Computed properties of ScInTe2 (P63/mmc)

ScInTe2 was modelled from ScInS2 (P63/mmc; itself a constructed crystal) by replacing S by Te.

Method
r2SCAN: meta-GGA DFT (our DFT code), gave the structure
HSE03: hybrid DFT (our DFT code), relaxed for itself
PBEsol: plane-wave DFT (our DFT code), relaxed for itself
MACE-MPA-0: machine-learned potential, relaxed for itself

Computing times, on virtual CPUs of a shared AMD EPYC server
Method | k-points | One run
r2SCAN (our DFT code) | 11×11×2 | 49 s on 1 CPU
r2SCAN (VASP) | 11×11×2 | not given
PBEsol (our DFT code) | 11×11×2 | 38 s on 1 CPU
SCAN (VASP) | 11×11×2 | not given
TASK (VASP) | 11×11×2 | not given
HSE03 (our DFT code) | 10×10×2 | 40 s on 8 CPUs
HSE06 (our DFT code) | 10×10×2 | 46 s on 8 CPUs
MACE-MPA-0 | n/a | under 1 s on 1 CPU
One run is the wall time to compute the 8-atom cell from scratch, at fixed geometry with those k-points, plus any analysis of its bands, orbitals and charges, which differs between methods.

HSE03 tends to make a metal's bands too wide and its moments too large, so a GGA is often nearer to measurement. HSE03 is the screened hybrid HSE with about the range that was first printed for it, which is shorter than HSE06's. The density of states is a broadened average over interpolated bands, and can be 20% or more from the value at the Fermi level itself.

Properties
Property | r2SCAN | HSE03 | PBEsol | MACE-MPA-0
Formation energy (eV/atom) | −1.004 | n/a | −0.837 | −0.877
Volume per atom (Å³) | 30.88 | 30.94 | 29.00 | 31.16
Bulk modulus (GPa) | n/a | n/a | 37 | 28
Density of states at E_F (states/eV per atom) | 0.16 | 0.04 | 0.19 | n/a
Shear modulus (GPa) | n/a | n/a | 24 | 19
Debye temperature from elasticity (K) | n/a | n/a | 216 | 195
Highest phonon at Γ (cm⁻¹) | 250 | 256 | 251 | 233

It has no band gap in r2SCAN, and the states at the Fermi level are mainly Sc d. It has none in HSE03 either.

Stability
At 0 K, r2SCAN finds no imaginary vibration at the zone centre.

Structure
data_ScInTe2
_symmetry_space_group_name_H-M 'P63/mmc'
_symmetry_Int_Tables_number 194
_cell_length_a 4.201
_cell_length_b 4.201
_cell_length_c 16.159
_cell_angle_alpha 90
_cell_angle_beta 90
_cell_angle_gamma 120
loop_
_atom_site_label
_atom_site_fract_x
_atom_site_fract_y
_atom_site_fract_z
Te1 0.6667 0.3333 0.1039
Sc1 0 0 0
In1 0.3333 0.6667 0.25